Relaxed structures: CaAuSb

Films of CaAuSb with (10-10) faces were cut to different thicknesses. Each has the bulk's composition, and bare surfaces. The in-plane lattice was held at the bulk's, and all atoms relaxed.

The (10-10) surface of CaAuSb (P63mc), 4.0 Å film, relaxed in r2SCAN (VASP):
6
Lattice="4.6484 0 0 0 8.1015 0 0 0 15.6856" pbc="T T F"
Sb 0 5.332 6.359
Au 0 2.774 7.179
Ca 2.324 0.213 7.359
Ca 2.324 4.263 8.327
Au 0 6.825 8.507
Sb 0 1.281 9.327

The (10-10) surface of CaAuSb (P63mc), 4.0 Å film, relaxed in PBEsol (VASP):
6
Lattice="4.6495 0 0 0 7.6111 0 0 0 15.6856" pbc="T T F"
Sb 0 5.13 6.345
Au 0 2.581 7.049
Ca 2.325 0.104 7.287
Ca 2.325 3.91 8.399
Au 0 6.387 8.636
Sb 0 1.324 9.34

The (10-10) surface of CaAuSb (P63mc), 8.1 Å film, relaxed in r2SCAN (VASP):
12
Lattice="4.6484 0 0 0 8.1015 0 0 0 19.714" pbc="T T F"
Sb 0 5.969 6.548
Au 0 3.34 6.702
Ca 2.324 7.687 7.881
Ca 2.324 4.171 8.189
Sb 0 1.63 8.76
Au 0 5.993 9.35
Au 2.324 1.942 10.364
Sb 2.324 5.68 10.954
Ca 0 0.121 11.525
Ca 0 3.636 11.833
Au 2.324 7.391 13.012
Sb 2.324 1.918 13.166

The (10-10) surface of CaAuSb (P63mc), 8.1 Å film, relaxed in PBEsol (VASP):
12
Lattice="4.6495 0 0 0 7.6111 0 0 0 19.714" pbc="T T F"
Sb 0 5.546 6.431
Au 0 2.907 6.724
Ca 2.325 7.349 7.692
Ca 2.325 3.91 8.038
Sb 0 1.458 8.97
Au 0 5.877 9.202
Au 2.325 2.072 10.512
Sb 2.325 5.263 10.744
Ca 0 0.105 11.676
Ca 0 3.543 12.022
Au 2.325 6.712 12.99
Sb 2.325 1.741 13.283

The (10-10) surface of CaAuSb (P63mc), 12.1 Å film, relaxed in r2SCAN (VASP):
18
Lattice="4.6484 0 0 0 8.1015 0 0 0 23.7424" pbc="T T F"
Sb 0 5.929 6.469
Au 0 3.296 6.839
Ca 2.324 7.796 7.651
Ca 2.324 4.275 8.222
Sb 0 1.58 8.905
Au 0 6.304 9.239
Au 2.324 1.954 10.299
Sb 2.324 6.07 10.751
Ca 0 3.955 11.681
Ca 0 8.006 12.061
Sb 2.324 2.019 12.992
Au 2.324 6.005 13.443
Au 0 2.254 14.503
Sb 0 5.63 14.837
Ca 2.324 0.225 15.52
Ca 2.324 3.745 16.092
Au 0 7.347 16.904
Sb 0 1.878 17.274

The (10-10) surface of CaAuSb (P63mc), 12.1 Å film, relaxed in PBEsol (VASP):
18
Lattice="4.6495 0 0 0 7.6111 0 0 0 23.7424" pbc="T T F"
Sb 0 5.54 6.436
Au 0 2.941 6.846
Ca 2.325 7.458 7.401
Ca 2.325 3.953 8.294
Sb 0 1.369 8.992
Au 0 6.016 9.158
Au 2.325 1.529 10.436
Sb 2.325 6.068 10.692
Ca 0 3.793 11.458
Ca 0 7.599 12.284
Sb 2.325 2.262 13.051
Au 2.325 5.335 13.306
Au 0 2.211 14.585
Sb 0 5.175 14.75
Ca 2.325 0.147 15.449
Ca 2.325 3.652 16.341
Au 0 6.747 16.896
Sb 0 1.734 17.307

The (10-10) surface of CaAuSb (P63mc), 16.1 Å film, relaxed in r2SCAN (VASP):
24
Lattice="4.6484 0 0 0 8.1015 0 0 0 27.7708" pbc="T T F"
Sb 0 5.92 6.452
Au 0 3.288 6.835
Ca 2.324 7.771 7.704
Ca 2.324 4.266 8.202
Sb 0 1.615 8.945
Au 0 6.272 9.227
Au 2.324 1.994 10.439
Sb 2.324 6.01 10.751
Ca 0 3.926 11.633
Ca 0 8.084 11.882
Sb 2.324 1.786 13.177
Au 2.324 6.646 13.426
Au 0 2.595 14.345
Sb 0 5.837 14.594
Ca 2.324 4.033 15.889
Ca 2.324 7.977 16.138
Sb 0 1.959 17.02
Au 0 6.045 17.332
Au 2.324 2.221 18.544
Sb 2.324 5.666 18.826
Ca 0 0.215 19.569
Ca 0 3.721 20.067
Au 2.324 7.339 20.935
Sb 2.324 1.869 21.319

The (10-10) surface of CaAuSb (P63mc), 16.1 Å film, relaxed in PBEsol (VASP):
24
Lattice="4.6495 0 0 0 7.6111 0 0 0 27.7708" pbc="T T F"
Sb 0 5.539 6.407
Au 0 2.905 6.822
Ca 2.325 7.423 7.547
Ca 2.325 3.99 8.103
Sb 0 1.436 9.067
Au 0 6.065 9.151
Au 2.325 2.006 10.493
Sb 2.325 5.582 10.664
Ca 0 3.721 11.683
Ca 0 7.575 11.889
Sb 2.325 1.605 13.221
Au 2.325 6.247 13.35
Au 0 2.441 14.421
Sb 0 5.411 14.55
Ca 2.325 3.77 15.881
Ca 2.325 7.526 16.088
Sb 0 1.776 17.106
Au 0 5.812 17.278
Au 2.325 2.259 18.62
Sb 2.325 5.242 18.704
Ca 0 0.184 19.668
Ca 0 3.618 20.224
Au 2.325 6.711 20.949
Sb 2.325 1.733 21.364
